Relaxed structures: Pm-3m FeRh(110) on P-3m1 TiS2(0001)

4 cells of FeRh(110) on 5 of TiS2(0001), with [001] along [1-100]; the film is strained by +1.1% and −1.0% in the plane and +0.0% along its normal. The learned potential PET-MAD placed the film on the substrate, for up to three pairs of terminations. DFT then relaxed up to 6 Å on each side of the interface, with the rest of the substrate held and the rest of the film rigid, and the same atoms of each slab alone.

The interface (24 Fe, 24 Rh, 40 S and 20 Ti atoms), relaxed in r2SCAN+rVV10:
108
Lattice="0 5.9101 0 -8.5304 -2.955 0 0 0 46.08" pbc="T T F"
S -6.826 -1.976 6.725
S -5.12 0.979 6.725
S -1.708 0.979 6.725
S -3.414 3.934 6.725
S -0.002 3.934 6.725
Ti -6.829 -0.013 8.136
Ti -3.417 -0.013 8.136
Ti -5.123 2.942 8.136
Ti -1.711 2.942 8.136
Ti -0.005 5.897 8.136
S -5.12 -0.99 9.54
S -6.826 1.965 9.54
S -3.414 1.965 9.54
S -0.002 1.965 9.54
S -1.708 4.92 9.54
S -6.824 -1.97 12.45
S -5.118 0.985 12.45
S -1.706 0.985 12.45
S -3.412 3.94 12.45
S 0 3.94 12.45
Ti -6.824 0 13.857
Ti -3.412 0 13.857
Ti 0 0 13.857
Ti -5.118 2.955 13.857
Ti -1.706 2.955 13.857
S -5.118 -0.985 15.264
S -6.824 1.97 15.264
S -3.412 1.97 15.264
S 0 1.97 15.264
S -1.706 4.925 15.264
S -6.824 -1.97 18.174
S -5.118 0.985 18.174
S -1.706 0.985 18.174
S -3.412 3.94 18.174
S 0 3.94 18.174
Ti -6.824 0 19.581
Ti -3.412 0 19.581
Ti 0 0 19.581
Ti -5.118 2.955 19.581
Ti -1.706 2.955 19.581
S -5.118 -0.985 20.988
S -6.824 1.97 20.988
S -3.412 1.97 20.988
S 0 1.97 20.988
S -1.706 4.925 20.988
S -6.805 -1.955 23.903
S -8.513 0.977 23.898
S -5.14 1.002 23.905
S -1.706 1.001 23.879
S -3.427 3.936 23.899
Ti -8.524 -2.945 25.218
Ti -3.424 0.015 25.226
Ti -6.823 -0.008 25.298
Ti -5.113 2.954 25.294
Ti -1.707 2.951 25.278
S -0.003 1.948 26.727
S -3.408 1.951 26.731
S -1.702 4.948 26.737
S -5.076 -0.99 26.826
S -6.864 1.966 26.829
Fe -6.001 0.37 28.723
Fe -5.96 3.321 28.727
Fe -1.716 3.373 28.73
Fe -1.719 0.315 28.776
Rh -8.14 -1.091 29.022
Rh -3.821 1.865 29.024
Rh -3.877 -1.08 29.057
Rh -8.092 1.875 29.055
Fe -8.112 -2.572 31.035
Rh -6.008 -1.099 30.983
Fe -8.112 0.389 31.027
Fe -3.847 0.384 31.036
Rh -5.954 1.855 30.981
Rh -1.714 1.856 31.004
Fe -3.848 3.345 31.028
Rh -1.714 4.805 30.99
Rh -8.112 -1.096 33.133
Rh -3.849 -1.098 33.131
Fe -5.982 0.378 33.102
Fe -1.717 0.38 33.108
Rh -8.116 1.857 33.131
Rh -3.853 1.859 33.133
Fe -5.982 3.333 33.101
Fe -1.716 3.33 33.109
Fe -8.111 -2.575 35.232
Rh -5.978 -1.097 35.232
Fe -8.111 0.38 35.232
Fe -3.845 0.38 35.232
Rh -5.978 1.858 35.232
Rh -1.713 1.858 35.232
Fe -3.845 3.335 35.232
Rh -1.713 4.813 35.232
Rh -8.111 -1.097 37.342
Rh -3.845 -1.097 37.342
Fe -5.978 0.38 37.342
Fe -1.713 0.38 37.342
Rh -8.111 1.858 37.342
Rh -3.845 1.858 37.342
Fe -5.978 3.335 37.342
Fe -1.713 3.335 37.342
Fe -8.111 -2.575 39.451
Rh -5.978 -1.097 39.451
Fe -8.111 0.38 39.451
Fe -3.845 0.38 39.451
Rh -5.978 1.858 39.451
Rh -1.713 1.858 39.451
Fe -3.845 3.335 39.451
Rh -1.713 4.813 39.451

The strained slab of Pm-3m FeRh(110) alone (24 Fe and 24 Rh atoms), relaxed in r2SCAN+rVV10:
48
Lattice="0 5.9101 0 -8.5304 -2.955 0 0 0 24" pbc="T T F"
Fe -5.964 0.376 6.664
Fe -1.699 0.376 6.664
Fe -5.964 3.331 6.664
Fe -1.699 3.331 6.664
Rh -8.099 -1.101 6.84
Rh -3.834 -1.101 6.84
Rh -8.099 1.854 6.84
Rh -3.834 1.854 6.84
Fe -8.093 -2.579 8.813
Rh -5.961 -1.101 8.83
Fe -8.093 0.376 8.813
Fe -3.828 0.376 8.813
Rh -5.961 1.854 8.83
Rh -1.695 1.854 8.83
Fe -3.828 3.331 8.813
Rh -1.695 4.809 8.83
Rh -8.092 -1.101 10.946
Rh -3.827 -1.101 10.946
Fe -5.96 0.376 10.941
Fe -1.694 0.376 10.941
Rh -8.092 1.854 10.946
Rh -3.827 1.854 10.946
Fe -5.96 3.331 10.941
Fe -1.694 3.331 10.941
Fe -8.093 -2.579 13.055
Rh -5.961 -1.101 13.055
Fe -8.093 0.376 13.055
Fe -3.828 0.376 13.055
Rh -5.961 1.854 13.055
Rh -1.696 1.854 13.055
Fe -3.828 3.331 13.055
Rh -1.696 4.809 13.055
Rh -8.093 -1.101 15.164
Rh -3.828 -1.101 15.164
Fe -5.961 0.376 15.164
Fe -1.696 0.376 15.164
Rh -8.093 1.854 15.164
Rh -3.828 1.854 15.164
Fe -5.961 3.331 15.164
Fe -1.696 3.331 15.164
Fe -8.093 -2.579 17.273
Rh -5.961 -1.101 17.273
Fe -8.093 0.376 17.273
Fe -3.828 0.376 17.273
Rh -5.961 1.854 17.273
Rh -1.696 1.854 17.273
Fe -3.828 3.331 17.273
Rh -1.696 4.809 17.273
